Relaxed structures from a DFT study of Sn at the Σ9 (221)[1-10] symmetric tilt grain boundary in fcc Au

They can include metastable forms and reference structures, such as a clean host or a free molecule. Learned potentials proposed many of the starting structures, and made any amorphous part.

A periodic cell (Au113Sn), relaxed in r2SCAN with the first 18 atoms held:
114
Lattice="8.7493 0 0 0 8.7493 0 0 0 26.8131" pbc="T T T"
Au 2.187 2.273 0.616
Au 5.104 2.273 0.616
Au 8.02 2.273 0.616
Au 0.729 4.647 1.268
Au 3.646 4.647 1.268
Au 6.562 4.647 1.268
Au 2.187 7.097 1.817
Au 5.104 7.097 1.817
Au 8.02 7.097 1.817
Au 0.729 2.722 24.996
Au 3.646 2.722 24.996
Au 6.562 2.722 24.996
Au 2.187 0.272 25.545
Au 5.104 0.272 25.545
Au 8.02 0.272 25.545
Au 0.729 6.647 26.197
Au 3.646 6.647 26.197
Au 6.562 6.647 26.197
Au 0.727 0.699 2.497
Au 3.644 0.697 2.497
Au 6.561 0.699 2.499
Au 2.182 3.146 3.316
Au 5.099 3.147 3.317
Au 8.013 3.146 3.317
Au 0.72 5.619 3.97
Au 3.639 5.619 3.971
Au 6.554 5.62 3.974
Au 2.177 8.038 4.59
Au 5.095 8.04 4.597
Au 8.011 8.042 4.598
Au 0.716 1.699 5.323
Au 3.635 1.698 5.323
Au 6.55 1.697 5.327
Au 2.17 4.155 6.012
Au 5.087 4.157 6.019
Au 8.003 4.157 6.018
Au 0.706 6.586 6.688
Au 3.632 6.587 6.689
Au 6.543 6.591 6.693
Au 2.167 0.258 7.344
Au 5.083 0.274 7.369
Au 8 0.274 7.371
Au 0.706 2.733 8.056
Au 3.624 2.731 8.054
Au 6.539 2.732 8.06
Au 2.163 5.138 8.773
Au 5.082 5.136 8.793
Au 7.998 5.134 8.793
Au 0.696 7.544 9.415
Au 3.624 7.543 9.415
Au 6.537 7.552 9.414
Au 2.159 1.254 10.027
Au 5.079 1.281 10.071
Au 7.988 1.285 10.072
Au 0.706 3.733 10.896
Au 3.611 3.736 10.89
Au 6.531 3.734 10.891
Au 2.157 6.095 11.577
Au 5.071 6.078 11.588
Au 7.992 6.075 11.592
Au 0.696 8.546 12.132
Au 3.611 8.549 12.136
Au 6.529 8.524 12.112
Sn 2.158 2.166 12.799
Au 5.093 2.159 12.798
Au 7.963 2.157 12.8
Au 0.707 6.54 14.022
Au 3.618 6.541 14.021
Au 6.536 6.551 14.02
Au 2.163 4.162 14.702
Au 5.085 4.172 14.679
Au 7.986 4.173 14.677
Au 6.534 1.711 15.247
Au 0.684 1.716 15.267
Au 3.637 1.714 15.267
Au 2.162 8.111 15.927
Au 5.077 8.106 15.922
Au 7.996 8.105 15.92
Au 0.707 5.665 16.738
Au 3.627 5.664 16.737
Au 6.541 5.674 16.734
Au 2.171 3.195 17.417
Au 5.089 3.202 17.396
Au 8.001 3.201 17.395
Au 0.712 0.77 18.033
Au 3.628 0.771 18.035
Au 6.546 0.774 18.025
Au 8.003 7.115 18.75
Au 2.171 7.109 18.751
Au 5.086 7.116 18.75
Au 3.633 4.659 19.45
Au 6.549 4.659 19.443
Au 0.714 4.659 19.451
Au 2.173 2.222 20.129
Au 5.09 2.224 20.118
Au 8.006 2.225 20.119
Au 0.716 8.536 20.795
Au 3.631 8.536 20.794
Au 6.548 8.538 20.791
Au 2.179 6.078 21.492
Au 5.095 6.079 21.489
Au 8.009 6.08 21.489
Au 0.72 3.67 22.215
Au 3.637 3.671 22.217
Au 6.554 3.671 22.211
Au 2.178 1.249 22.845
Au 5.095 1.248 22.84
Au 8.01 1.248 22.841
Au 0.722 7.523 23.496
Au 3.639 7.525 23.496
Au 6.556 7.525 23.495
Au 2.186 5.072 24.318
Au 5.103 5.074 24.313
Au 8.019 5.074 24.314

A periodic cell (Au113Sn), relaxed in r2SCAN with the first 18 atoms held:
114
Lattice="8.7493 0 0 0 8.7493 0 0 0 26.8131" pbc="T T T"
Au 2.187 2.273 0.616
Au 5.104 2.273 0.616
Au 8.02 2.273 0.616
Au 0.729 4.647 1.268
Au 3.646 4.647 1.268
Au 6.562 4.647 1.268
Au 2.187 7.097 1.817
Au 5.104 7.097 1.817
Au 8.02 7.097 1.817
Au 0.729 2.722 24.996
Au 3.646 2.722 24.996
Au 6.562 2.722 24.996
Au 2.187 0.272 25.545
Au 5.104 0.272 25.545
Au 8.02 0.272 25.545
Au 0.729 6.647 26.197
Au 3.646 6.647 26.197
Au 6.562 6.647 26.197
Au 0.725 0.698 2.5
Au 3.642 0.698 2.5
Au 6.561 0.697 2.5
Au 2.18 3.148 3.317
Au 5.096 3.147 3.314
Au 8.013 3.148 3.318
Au 0.718 5.62 3.975
Au 3.633 5.622 3.972
Au 6.554 5.621 3.973
Au 2.172 8.039 4.601
Au 5.091 8.04 4.597
Au 8.011 8.039 4.604
Au 0.715 1.701 5.325
Au 3.632 1.696 5.322
Au 6.547 1.695 5.32
Au 2.163 4.157 6.019
Au 5.083 4.16 6.009
Au 8.003 4.157 6.021
Au 0.707 6.592 6.711
Au 3.623 6.588 6.694
Au 6.54 6.588 6.693
Au 2.162 0.266 7.367
Au 5.082 0.267 7.366
Au 8.002 0.266 7.369
Au 3.62 2.728 8.043
Au 6.537 2.727 8.043
Au 0.702 2.722 8.064
Au 2.155 5.139 8.787
Au 5.079 5.131 8.782
Au 7.999 5.138 8.79
Au 3.619 7.54 9.418
Au 6.533 7.54 9.42
Au 0.703 7.562 9.483
Au 2.171 1.28 10.069
Au 5.073 1.269 10.059
Au 7.975 1.273 10.07
Au 0.698 3.717 10.881
Au 3.624 3.708 10.862
Au 6.519 3.705 10.863
Au 2.176 6.029 11.6
Au 7.969 6.026 11.604
Au 5.073 6.05 11.591
Au 3.625 8.53 12.12
Au 6.51 8.527 12.122
Sn 0.698 8.579 12.216
Au 2.187 2.198 12.799
Au 5.071 2.167 12.794
Au 7.957 2.189 12.796
Au 0.699 6.55 14.028
Au 6.523 6.548 14.029
Au 3.622 6.553 14.027
Au 2.153 4.186 14.689
Au 5.072 4.171 14.68
Au 7.991 4.184 14.682
Au 0.699 1.736 15.24
Au 3.619 1.727 15.244
Au 6.529 1.728 15.245
Au 2.159 8.123 15.928
Au 5.076 8.122 15.92
Au 7.992 8.123 15.929
Au 0.704 5.67 16.742
Au 3.622 5.674 16.735
Au 6.536 5.673 16.736
Au 2.168 3.2 17.393
Au 5.082 3.202 17.393
Au 7.997 3.199 17.391
Au 0.708 0.779 18.027
Au 3.624 0.777 18.025
Au 6.541 0.777 18.026
Au 5.084 7.118 18.748
Au 2.166 7.117 18.751
Au 7.999 7.115 18.752
Au 0.713 4.658 19.443
Au 3.629 4.66 19.442
Au 6.545 4.659 19.442
Au 2.171 2.227 20.119
Au 5.087 2.226 20.117
Au 8.003 2.227 20.117
Au 0.711 8.541 20.792
Au 3.628 8.541 20.791
Au 6.544 8.542 20.791
Au 2.174 6.079 21.486
Au 5.091 6.08 21.485
Au 8.007 6.079 21.486
Au 0.718 3.67 22.212
Au 3.635 3.672 22.211
Au 6.551 3.672 22.213
Au 2.176 1.25 22.842
Au 5.093 1.25 22.842
Au 8.009 1.25 22.841
Au 0.719 7.524 23.494
Au 3.635 7.525 23.493
Au 6.553 7.524 23.493
Au 2.184 5.073 24.312
Au 5.101 5.074 24.311
Au 8.018 5.074 24.314

A periodic cell (Au113Sn), relaxed in r2SCAN with the first 18 atoms held:
114
Lattice="8.7493 0 0 0 8.7493 0 0 0 26.8131" pbc="T T T"
Au 2.187 2.273 0.616
Au 5.104 2.273 0.616
Au 8.02 2.273 0.616
Au 0.729 4.647 1.268
Au 3.646 4.647 1.268
Au 6.562 4.647 1.268
Au 2.187 7.097 1.817
Au 5.104 7.097 1.817
Au 8.02 7.097 1.817
Au 0.729 2.722 24.996
Au 3.646 2.722 24.996
Au 6.562 2.722 24.996
Au 2.187 0.272 25.545
Au 5.104 0.272 25.545
Au 8.02 0.272 25.545
Au 0.729 6.647 26.197
Au 3.646 6.647 26.197
Au 6.562 6.647 26.197
Au 0.727 0.698 2.499
Au 3.644 0.698 2.5
Au 6.56 0.699 2.501
Au 2.184 3.145 3.313
Au 5.101 3.149 3.317
Au 8.017 3.15 3.317
Au 0.722 5.622 3.972
Au 3.64 5.622 3.972
Au 6.555 5.622 3.974
Au 2.178 8.043 4.594
Au 5.096 8.043 4.597
Au 8.011 8.044 4.598
Au 0.715 1.701 5.323
Au 3.641 1.702 5.324
Au 6.553 1.702 5.324
Au 2.171 4.152 6.006
Au 5.088 4.16 6.022
Au 8.003 4.161 6.024
Au 0.712 6.598 6.688
Au 3.633 6.598 6.687
Au 6.546 6.597 6.695
Au 2.17 0.279 7.357
Au 5.088 0.279 7.371
Au 8.006 0.276 7.373
Au 0.709 2.724 8.063
Au 3.623 2.724 8.062
Au 6.541 2.732 8.059
Au 2.168 5.135 8.757
Au 5.084 5.142 8.788
Au 7.999 5.146 8.79
Au 0.716 7.558 9.427
Au 3.614 7.562 9.422
Au 6.537 7.562 9.42
Au 2.162 1.274 10.084
Au 5.084 1.282 10.078
Au 7.988 1.278 10.078
Au 0.695 3.712 10.885
Au 3.624 3.717 10.886
Au 6.535 3.728 10.884
Au 5.094 6.083 11.593
Au 7.969 6.08 11.598
Sn 2.156 6.036 11.661
Au 0.684 8.558 12.143
Au 3.635 8.562 12.14
Au 6.533 8.551 12.143
Au 2.159 2.165 12.809
Au 5.083 2.187 12.797
Au 7.983 2.185 12.796
Au 0.677 6.554 14.049
Au 3.632 6.555 14.045
Au 6.529 6.557 14.041
Au 2.154 4.166 14.706
Au 5.071 4.173 14.693
Au 7.983 4.171 14.693
Au 0.694 1.716 15.233
Au 3.616 1.717 15.232
Au 6.53 1.721 15.233
Au 2.157 8.121 15.925
Au 5.075 8.126 15.936
Au 7.986 8.125 15.937
Au 0.703 5.668 16.749
Au 3.621 5.67 16.748
Au 6.537 5.672 16.743
Au 2.164 3.19 17.4
Au 5.079 3.195 17.394
Au 7.998 3.194 17.394
Au 0.707 0.775 18.028
Au 3.621 0.776 18.028
Au 6.538 0.782 18.033
Au 2.165 7.116 18.754
Au 5.083 7.118 18.755
Au 7.997 7.118 18.755
Au 0.712 4.655 19.445
Au 3.627 4.655 19.445
Au 6.544 4.655 19.442
Au 2.17 2.222 20.124
Au 5.085 2.225 20.121
Au 8.004 2.225 20.121
Au 0.711 8.539 20.796
Au 3.628 8.54 20.797
Au 6.544 8.542 20.797
Au 2.174 6.079 21.488
Au 5.09 6.078 21.486
Au 8.007 6.079 21.486
Au 0.717 3.671 22.213
Au 3.633 3.671 22.214
Au 6.55 3.67 22.211
Au 2.175 1.248 22.845
Au 5.092 1.25 22.843
Au 8.009 1.25 22.844
Au 0.721 7.524 23.496
Au 3.638 7.523 23.496
Au 6.553 7.523 23.494
Au 2.184 5.073 24.314
Au 5.101 5.073 24.312
Au 8.017 5.073 24.312

A periodic cell (Au113Sn), relaxed in r2SCAN with the first 18 atoms held:
114
Lattice="8.7493 0 0 0 8.7493 0 0 0 26.8131" pbc="T T T"
Au 2.187 2.273 0.616
Au 5.104 2.273 0.616
Au 8.02 2.273 0.616
Au 0.729 4.647 1.268
Au 3.646 4.647 1.268
Au 6.562 4.647 1.268
Au 2.187 7.097 1.817
Au 5.104 7.097 1.817
Au 8.02 7.097 1.817
Au 0.729 2.722 24.996
Au 3.646 2.722 24.996
Au 6.562 2.722 24.996
Au 2.187 0.272 25.545
Au 5.104 0.272 25.545
Au 8.02 0.272 25.545
Au 0.729 6.647 26.197
Au 3.646 6.647 26.197
Au 6.562 6.647 26.197
Au 0.726 0.701 2.501
Au 3.642 0.701 2.496
Au 6.562 0.702 2.497
Au 2.182 3.15 3.318
Au 5.096 3.153 3.318
Au 8.017 3.151 3.319
Au 0.721 5.628 3.971
Au 3.638 5.628 3.97
Au 6.553 5.627 3.968
Au 2.176 8.055 4.594
Au 5.094 8.058 4.589
Au 8.01 8.055 4.595
Au 0.716 1.72 5.343
Au 3.635 1.71 5.329
Au 6.546 1.712 5.326
Au 2.168 4.164 6.019
Au 5.087 4.17 6.022
Au 8.005 4.164 6.021
Au 0.711 6.608 6.68
Au 3.633 6.611 6.677
Au 6.539 6.608 6.679
Au 2.166 0.292 7.362
Au 5.086 0.286 7.373
Au 8 0.289 7.363
Au 3.623 2.735 8.065
Au 6.54 2.737 8.068
Au 0.709 2.757 8.121
Au 5.08 5.14 8.788
Au 2.178 5.165 8.77
Au 7.986 5.162 8.771
Au 0.704 7.567 9.404
Au 3.627 7.558 9.411
Au 6.527 7.555 9.413
Au 2.179 1.256 10.083
Au 5.08 1.284 10.086
Au 7.978 1.251 10.082
Au 3.634 3.733 10.906
Au 6.523 3.733 10.907
Sn 0.704 3.752 10.977
Au 2.179 6.102 11.592
Au 5.078 6.087 11.597
Au 7.977 6.097 11.591
Au 0.7 8.527 12.136
Au 3.629 8.534 12.14
Au 6.522 8.531 12.142
Au 2.177 2.131 12.819
Au 7.976 2.125 12.822
Au 5.078 2.159 12.81
Au 0.707 6.536 14.033
Au 3.622 6.543 14.036
Au 6.541 6.539 14.037
Au 2.165 4.157 14.692
Au 5.077 4.167 14.685
Au 7.992 4.155 14.692
Au 0.705 1.713 15.25
Au 3.627 1.711 15.257
Au 6.529 1.711 15.258
Au 2.163 8.111 15.924
Au 5.081 8.106 15.927
Au 7.998 8.11 15.923
Au 0.709 5.661 16.737
Au 3.626 5.662 16.74
Au 6.543 5.661 16.741
Au 2.17 3.191 17.4
Au 5.088 3.193 17.399
Au 8.003 3.189 17.401
Au 0.713 0.768 18.027
Au 3.628 0.767 18.031
Au 6.545 0.767 18.031
Au 2.17 7.11 18.75
Au 5.088 7.111 18.751
Au 8.005 7.109 18.75
Au 0.715 4.653 19.445
Au 3.632 4.654 19.445
Au 6.549 4.654 19.446
Au 2.172 2.22 20.12
Au 5.091 2.22 20.12
Au 8.007 2.22 20.121
Au 0.716 8.535 20.794
Au 3.632 8.535 20.793
Au 6.55 8.535 20.795
Au 2.178 6.077 21.489
Au 5.094 6.077 21.488
Au 8.011 6.077 21.489
Au 0.72 3.67 22.214
Au 3.636 3.669 22.212
Au 6.553 3.67 22.211
Au 2.178 1.248 22.841
Au 5.094 1.248 22.842
Au 8.01 1.249 22.843
Au 0.723 7.524 23.496
Au 3.638 7.524 23.495
Au 6.556 7.524 23.496
Au 2.187 5.072 24.315
Au 5.103 5.074 24.312
Au 8.019 5.072 24.315

A periodic cell (Au113Sn), relaxed in r2SCAN with the first 18 atoms held:
114
Lattice="8.7493 0 0 0 8.7493 0 0 0 26.8131" pbc="T T T"
Au 2.187 2.273 0.616
Au 5.104 2.273 0.616
Au 8.02 2.273 0.616
Au 0.729 4.647 1.268
Au 3.646 4.647 1.268
Au 6.562 4.647 1.268
Au 2.187 7.097 1.817
Au 5.104 7.097 1.817
Au 8.02 7.097 1.817
Au 0.729 2.722 24.996
Au 3.646 2.722 24.996
Au 6.562 2.722 24.996
Au 2.187 0.272 25.545
Au 5.104 0.272 25.545
Au 8.02 0.272 25.545
Au 0.729 6.647 26.197
Au 3.646 6.647 26.197
Au 6.562 6.647 26.197
Au 0.726 0.698 2.499
Au 3.644 0.697 2.496
Au 6.558 0.696 2.494
Au 2.179 3.145 3.315
Au 8.01 3.147 3.316
Au 5.095 3.154 3.31
Au 0.716 5.615 3.967
Au 3.633 5.618 3.976
Au 6.547 5.617 3.976
Au 2.175 8.036 4.596
Au 5.09 8.037 4.598
Au 8.006 8.035 4.596
Au 0.713 1.694 5.318
Au 3.635 1.699 5.313
Au 6.542 1.695 5.313
Au 2.163 4.145 6.019
Au 5.082 4.145 6.025
Au 7.996 4.143 6.022
Au 0.706 6.57 6.693
Au 3.623 6.569 6.698
Au 6.537 6.574 6.7
Au 2.169 0.27 7.36
Au 5.077 0.255 7.361
Au 7.992 0.267 7.36
Au 0.701 2.718 8.064
Au 3.622 2.707 8.058
Au 6.527 2.703 8.059
Au 2.173 5.101 8.819
Au 5.08 5.106 8.811
Au 7.981 5.099 8.82
Au 3.629 7.529 9.43
Au 6.52 7.533 9.432
Sn 0.702 7.522 9.47
Au 2.174 1.284 10.091
Au 5.073 1.263 10.086
Au 7.975 1.278 10.09
Au 0.698 3.686 10.921
Au 3.628 3.702 10.918
Au 6.522 3.701 10.919
Au 5.075 6.056 11.622
Au 2.169 5.996 11.684
Au 7.98 5.997 11.686
Au 3.614 8.51 12.136
Au 6.53 8.511 12.14
Au 0.699 8.511 12.155
Au 2.159 2.136 12.817
Au 5.071 2.133 12.811
Au 7.985 2.133 12.816
Au 0.702 6.557 14.072
Au 3.63 6.561 14.063
Au 6.523 6.559 14.065
Au 2.162 4.17 14.67
Au 5.078 4.165 14.671
Au 7.994 4.168 14.668
Au 0.701 1.718 15.244
Au 3.619 1.72 15.247
Au 6.533 1.72 15.246
Au 2.163 8.121 15.943
Au 7.993 8.12 15.943
Au 5.078 8.123 15.95
Au 0.709 5.657 16.747
Au 3.625 5.657 16.744
Au 6.543 5.657 16.745
Au 2.169 3.193 17.388
Au 5.086 3.195 17.389
Au 8.003 3.193 17.388
Au 0.711 0.775 18.035
Au 3.625 0.777 18.037
Au 6.545 0.777 18.036
Au 2.169 7.111 18.755
Au 5.086 7.111 18.753
Au 8.003 7.111 18.755
Au 6.548 4.65 19.444
Au 0.716 4.65 19.444
Au 3.632 4.651 19.444
Au 2.173 2.222 20.123
Au 5.09 2.222 20.121
Au 8.007 2.222 20.122
Au 0.715 8.536 20.798
Au 3.632 8.537 20.797
Au 6.547 8.537 20.796
Au 2.176 6.075 21.486
Au 5.092 6.075 21.486
Au 8.009 6.075 21.485
Au 0.719 3.668 22.214
Au 3.636 3.669 22.213
Au 6.552 3.669 22.213
Au 2.178 1.247 22.845
Au 5.095 1.248 22.845
Au 8.011 1.247 22.844
Au 0.722 7.52 23.496
Au 3.638 7.521 23.496
Au 6.554 7.521 23.494
Au 2.184 5.073 24.314
Au 5.101 5.073 24.313
Au 8.017 5.074 24.313

A periodic cell (Au113Sn), relaxed in r2SCAN with the first 18 atoms held:
114
Lattice="8.7493 0 0 0 8.7493 0 0 0 26.8131" pbc="T T T"
Au 2.187 2.273 0.616
Au 5.104 2.273 0.616
Au 8.02 2.273 0.616
Au 0.729 4.647 1.268
Au 3.646 4.647 1.268
Au 6.562 4.647 1.268
Au 2.187 7.097 1.817
Au 5.104 7.097 1.817
Au 8.02 7.097 1.817
Au 0.729 2.722 24.996
Au 3.646 2.722 24.996
Au 6.562 2.722 24.996
Au 2.187 0.272 25.545
Au 5.104 0.272 25.545
Au 8.02 0.272 25.545
Au 0.729 6.647 26.197
Au 3.646 6.647 26.197
Au 6.562 6.647 26.197
Au 0.724 0.701 2.501
Au 3.643 0.7 2.501
Au 6.558 0.7 2.5
Au 2.177 3.151 3.315
Au 5.093 3.15 3.316
Au 8.008 3.151 3.317
Au 0.713 5.62 3.974
Au 3.634 5.622 3.975
Au 6.547 5.628 3.971
Au 2.169 8.038 4.585
Au 5.089 8.045 4.601
Au 8.001 8.046 4.602
Au 0.708 1.705 5.325
Au 3.629 1.704 5.324
Au 6.54 1.704 5.329
Au 2.16 4.157 6.017
Au 5.081 4.164 6.019
Au 7.994 4.162 6.021
Au 0.697 6.588 6.695
Au 3.621 6.589 6.694
Au 6.535 6.591 6.701
Au 2.159 0.257 7.344
Au 5.079 0.273 7.373
Au 7.99 0.276 7.374
Au 0.697 2.738 8.071
Au 3.615 2.739 8.066
Au 6.529 2.737 8.062
Au 5.071 5.144 8.797
Au 7.985 5.142 8.797
Au 2.156 5.154 8.793
Au 0.689 7.556 9.437
Au 3.62 7.56 9.438
Au 6.531 7.561 9.432
Sn 2.154 1.294 10.122
Au 5.081 1.301 10.091
Au 7.969 1.3 10.093
Au 0.685 3.793 10.931
Au 3.621 3.798 10.933
Au 6.527 3.768 10.907
Au 2.152 6.127 11.619
Au 5.081 6.125 11.605
Au 7.978 6.12 11.608
Au 0.669 8.554 12.197
Au 3.625 8.556 12.198
Au 6.523 8.564 12.157
Au 2.152 2.202 12.811
Au 5.076 2.194 12.802
Au 7.976 2.195 12.805
Au 0.701 6.531 14.049
Au 3.616 6.531 14.047
Au 6.533 6.554 14.039
Au 2.157 4.168 14.715
Au 5.077 4.172 14.701
Au 7.985 4.172 14.703
Au 0.696 1.71 15.235
Au 3.617 1.71 15.234
Au 6.531 1.714 15.241
Au 2.16 8.113 15.927
Au 5.076 8.115 15.928
Au 7.992 8.114 15.93
Au 6.539 5.669 16.747
Au 0.705 5.667 16.753
Au 3.623 5.666 16.753
Au 2.167 3.186 17.402
Au 5.083 3.191 17.398
Au 8.001 3.189 17.398
Au 0.709 0.768 18.025
Au 3.625 0.769 18.025
Au 6.542 0.771 18.027
Au 2.169 7.112 18.756
Au 5.086 7.114 18.755
Au 8.001 7.113 18.757
Au 0.715 4.652 19.449
Au 3.631 4.652 19.449
Au 6.548 4.652 19.446
Au 2.173 2.218 20.122
Au 5.088 2.22 20.12
Au 8.007 2.22 20.119
Au 0.714 8.537 20.795
Au 3.629 8.536 20.796
Au 6.546 8.537 20.794
Au 2.177 6.076 21.49
Au 5.093 6.076 21.488
Au 8.009 6.076 21.49
Au 0.721 3.668 22.214
Au 3.636 3.668 22.215
Au 6.553 3.667 22.213
Au 2.178 1.247 22.844
Au 5.094 1.246 22.842
Au 8.01 1.247 22.842
Au 0.721 7.522 23.495
Au 3.638 7.522 23.496
Au 6.554 7.522 23.494
Au 2.185 5.073 24.316
Au 5.102 5.073 24.312
Au 8.018 5.073 24.314

A slab (Au113Sn), relaxed in r2SCAN with the first 18 atoms held:
114
Lattice="8.7493 0 0 0 8.7493 0 0 0 38.35" pbc="T T F"
Au 0.727 2.721 17.349
Au 3.644 2.721 17.349
Au 6.56 2.721 17.349
Au 2.186 0.274 17.906
Au 5.102 0.274 17.906
Au 8.019 0.274 17.906
Au 0.727 6.65 18.566
Au 3.644 6.65 18.566
Au 6.56 6.65 18.566
Au 2.186 2.276 19.787
Au 5.102 2.276 19.787
Au 8.019 2.276 19.787
Au 0.727 4.649 20.447
Au 3.644 4.649 20.447
Au 6.56 4.649 20.447
Au 2.186 7.096 21.004
Au 5.102 7.096 21.004
Au 8.019 7.096 21.004
Au 0.688 6.407 6.499
Au 3.606 6.408 6.5
Au 6.521 6.407 6.496
Au 2.147 4.065 6.947
Au 5.064 4.065 6.947
Au 7.979 4.065 6.945
Au 0.689 1.78 7.596
Au 3.605 1.78 7.596
Au 6.522 1.781 7.597
Au 2.147 8.173 8.157
Au 5.065 8.173 8.158
Au 7.98 8.173 8.157
Au 0.688 5.658 9.167
Au 3.603 5.657 9.167
Au 6.521 5.658 9.165
Au 2.147 3.202 9.755
Au 5.064 3.203 9.754
Au 7.98 3.203 9.753
Au 0.693 0.754 10.354
Au 3.608 0.753 10.354
Au 6.525 0.754 10.355
Au 2.151 7.133 11.105
Au 5.067 7.133 11.103
Au 7.983 7.133 11.103
Au 0.699 4.643 11.824
Au 3.616 4.643 11.824
Au 6.532 4.643 11.823
Au 2.161 2.201 12.461
Au 5.077 2.202 12.459
Au 7.994 2.201 12.459
Au 0.704 8.53 13.151
Au 3.622 8.53 13.152
Au 6.537 8.53 13.151
Au 2.168 6.076 13.848
Au 5.085 6.077 13.847
Au 8.001 6.077 13.848
Au 0.713 3.662 14.568
Au 3.631 3.662 14.569
Au 6.547 3.662 14.568
Au 2.172 1.244 15.193
Au 5.089 1.244 15.194
Au 8.005 1.244 15.194
Au 0.717 7.522 15.86
Au 3.634 7.522 15.86
Au 6.55 7.522 15.86
Au 2.183 5.074 16.672
Au 5.099 5.075 16.671
Au 8.015 5.075 16.671
Au 0.728 0.702 21.677
Au 3.642 0.702 21.679
Au 6.56 0.703 21.68
Au 5.095 3.149 22.495
Au 8.011 3.149 22.496
Au 2.177 3.151 22.495
Au 0.718 5.621 23.163
Au 3.634 5.62 23.162
Au 6.552 5.627 23.156
Au 2.175 8.041 23.782
Au 5.092 8.044 23.785
Au 8.01 8.045 23.784
Au 0.717 1.704 24.508
Au 3.627 1.705 24.507
Au 6.547 1.708 24.508
Au 2.17 4.16 25.203
Au 5.089 4.159 25.201
Au 7.999 4.159 25.201
Au 0.711 6.589 25.892
Au 3.628 6.59 25.889
Au 6.543 6.583 25.894
Au 5.085 0.275 26.532
Au 8.002 0.272 26.531
Au 2.17 0.286 26.55
Au 0.712 2.755 27.257
Au 3.615 2.754 27.256
Au 6.539 2.755 27.26
Au 2.165 5.131 27.985
Au 5.077 5.12 27.993
Au 8.002 5.12 27.992
Au 0.71 7.576 28.593
Au 3.613 7.577 28.592
Au 6.536 7.566 28.602
Au 5.07 1.273 29.188
Au 7.997 1.273 29.187
Au 2.158 1.334 29.279
Au 0.716 3.769 30.226
Au 3.604 3.77 30.223
Au 6.533 3.776 30.178
Au 5.069 6.128 30.747
Au 7.994 6.125 30.743
Au 2.157 6.146 30.755
Au 6.528 8.398 31.407
Au 0.699 8.451 31.371
Au 3.606 8.452 31.372
Au 5.104 2.011 31.87
Au 7.952 2.009 31.872
Sn 2.152 2.068 32.102

A slab (Au114Sn), relaxed in r2SCAN with the first 18 atoms held:
115
Lattice="8.7493 0 0 0 8.7493 0 0 0 38.35" pbc="T T F"
Au 0.727 2.721 17.349
Au 3.644 2.721 17.349
Au 6.56 2.721 17.349
Au 2.186 0.274 17.906
Au 5.102 0.274 17.906
Au 8.019 0.274 17.906
Au 0.727 6.65 18.566
Au 3.644 6.65 18.566
Au 6.56 6.65 18.566
Au 2.186 2.276 19.787
Au 5.102 2.276 19.787
Au 8.019 2.276 19.787
Au 0.727 4.649 20.447
Au 3.644 4.649 20.447
Au 6.56 4.649 20.447
Au 2.186 7.096 21.004
Au 5.102 7.096 21.004
Au 8.019 7.096 21.004
Au 0.669 6.415 6.502
Au 3.587 6.415 6.499
Au 6.502 6.415 6.498
Au 2.128 4.073 6.947
Au 5.045 4.072 6.945
Au 7.961 4.072 6.945
Au 0.671 1.787 7.593
Au 3.588 1.788 7.593
Au 6.504 1.787 7.593
Au 2.131 8.181 8.156
Au 5.047 8.181 8.157
Au 7.962 8.181 8.156
Au 0.676 5.661 9.168
Au 3.592 5.663 9.166
Au 6.509 5.663 9.166
Au 2.135 3.206 9.754
Au 5.052 3.207 9.753
Au 7.968 3.207 9.753
Au 0.68 0.759 10.353
Au 3.596 0.759 10.355
Au 6.513 0.759 10.354
Au 2.139 7.139 11.103
Au 5.056 7.139 11.103
Au 7.972 7.139 11.102
Au 0.69 4.648 11.824
Au 3.606 4.649 11.823
Au 6.522 4.649 11.823
Au 2.151 2.207 12.459
Au 5.068 2.207 12.46
Au 7.984 2.207 12.459
Au 0.695 8.534 13.15
Au 3.612 8.535 13.152
Au 6.527 8.535 13.151
Au 2.16 6.081 13.847
Au 5.077 6.082 13.848
Au 7.993 6.081 13.848
Au 0.707 3.666 14.568
Au 3.623 3.666 14.569
Au 6.54 3.667 14.568
Au 2.166 1.247 15.193
Au 5.082 1.248 15.195
Au 7.999 1.247 15.193
Au 0.713 7.525 15.859
Au 3.629 7.525 15.86
Au 6.546 7.525 15.86
Au 2.181 5.076 16.672
Au 5.098 5.077 16.671
Au 8.014 5.076 16.673
Au 0.725 0.702 21.679
Au 3.64 0.705 21.68
Au 6.556 0.705 21.681
Au 2.176 3.149 22.493
Au 8.005 3.147 22.493
Au 5.09 3.153 22.499
Au 0.711 5.623 23.155
Au 3.633 5.623 23.159
Au 6.54 5.625 23.16
Au 2.175 8.043 23.779
Au 7.996 8.045 23.777
Au 5.084 8.053 23.784
Au 0.706 1.696 24.497
Au 3.63 1.707 24.519
Au 6.533 1.709 24.518
Au 2.163 4.159 25.189
Au 5.077 4.159 25.215
Au 7.989 4.159 25.187
Au 0.701 6.602 25.87
Au 3.627 6.6 25.888
Au 6.522 6.602 25.888
Au 2.165 0.271 26.537
Au 7.983 0.269 26.54
Au 5.075 0.278 26.564
Au 0.695 2.725 27.207
Au 3.604 2.761 27.267
Au 6.535 2.759 27.274
Au 2.171 5.174 27.942
Au 7.963 5.176 27.94
Au 5.067 5.151 28.001
Au 0.691 7.55 28.617
Au 3.591 7.574 28.64
Au 6.537 7.573 28.64
Au 2.153 1.255 29.228
Au 5.061 1.296 29.218
Au 7.972 1.254 29.23
Au 0.685 3.731 29.882
Au 3.617 3.814 30.156
Au 6.502 3.817 30.158
Au 5.058 6.191 30.78
Au 2.159 6.133 30.889
Au 7.962 6.135 30.888
Au 0.683 8.505 31.378
Au 3.585 8.495 31.41
Au 6.532 8.494 31.41
Au 2.166 2.129 31.935
Au 5.059 2.073 31.894
Au 7.949 2.131 31.936
Sn 0.685 4.414 32.604
